Relaxed structures: F-43m InP(110) on Cmcm Sr2Ta2O7(010)

1 cell of InP(110) on 1 of Sr2Ta2O7(010), with [1-10] along [100]; the film is strained by −3.3% and −5.0% in the plane and +3.2% along its normal. The learned potential PET-MAD placed the film on the substrate, for up to three pairs of terminations. DFT then relaxed up to 6 Å on each side of the interface, with the rest of the substrate held and the rest of the film rigid, and the same atoms of each slab alone.

The interface (11 In, 28 O, 11 P, 8 Sr and 8 Ta atoms), relaxed in r2SCAN+rVV10:
66
Lattice="3.9549 0 0 0 5.6893 0 0 0 64" pbc="T T F"
O 1.979 2.858 7.63
O 1.978 5.657 7.642
Sr 0 4.257 8.136
Ta 1.979 1.418 8.749
O 0 1.422 9.112
O 1.977 0.03 10.479
O 1.975 2.824 10.471
Sr 0.005 1.424 11.715
Ta 1.982 4.268 11.703
O 0 4.267 11.912
O 1.977 0 13.193
O 1.977 2.845 13.193
O 0 1.422 14.475
Sr 0 4.267 14.648
Ta 1.977 1.422 14.69
O 1.977 2.893 15.898
O 1.977 5.641 15.898
O 0 4.267 17.258
Ta 1.977 4.267 17.544
O 1.977 2.907 18.815
O 1.977 5.627 18.815
Sr 0 1.422 18.981
Sr 1.977 4.267 20.997
O 0 0.062 21.163
O 0 2.783 21.163
Ta 0 1.422 22.435
O 1.977 1.422 22.721
O 0 0.048 24.081
O 0 2.796 24.081
Sr 1.977 1.422 25.331
Ta 0 4.267 25.289
O 1.977 4.267 25.504
O 0 0 26.786
O 0 2.845 26.786
O 1.977 1.45 28.085
Sr 1.977 4.263 28.228
Ta 0 1.436 28.292
O 0 5.513 29.332
O 0 2.763 29.641
O 1.977 4.265 30.869
Ta 0 4.495 31.157
O 0 0.43 31.934
Sr 1.977 1.838 32.18
O 0 3.354 32.678
P 1.977 0.04 34.6
In 3.954 4.275 34.835
In 1.977 1.17 36.839
P 3.954 2.705 36.815
In 3.954 4.036 38.976
P 1.976 5.557 38.997
In 1.975 1.202 41.135
P 3.954 2.717 41.136
In 3.952 4.047 43.284
P 1.976 5.562 43.284
In 1.975 1.202 45.433
P 3.954 2.717 45.433
In 3.952 4.047 47.581
P 1.976 5.562 47.582
In 1.975 1.202 49.73
P 3.954 2.717 49.73
In 0.001 4.074 51.84
P 1.979 5.594 51.903
P 0.004 2.721 53.979
In 1.981 1.204 54.112
In 3.951 4.466 55.744
P 1.976 0.083 56.432

The strained slab of F-43m InP(110) alone (11 In and 11 P atoms), relaxed in r2SCAN+rVV10:
22
Lattice="3.9549 0 0 0 5.6893 0 0 0 35.84" pbc="T T F"
P 1.972 0.11 6.901
In 3.95 4.489 7.596
In 1.974 1.211 9.217
P 3.951 2.736 9.368
P 1.973 5.618 11.439
In 3.95 4.093 11.507
In 1.971 1.222 13.622
P 3.95 2.737 13.623
In 3.948 4.067 15.771
P 1.972 5.582 15.772
In 1.971 1.222 17.92
P 3.95 2.737 17.92
In 3.948 4.067 20.069
P 1.972 5.582 20.069
In 1.971 1.222 22.217
P 3.95 2.737 22.218
In 3.951 4.093 24.327
P 1.974 5.614 24.39
P 3.954 2.741 26.466
In 1.977 1.223 26.599
In 3.947 4.486 28.232
P 1.972 0.102 28.919
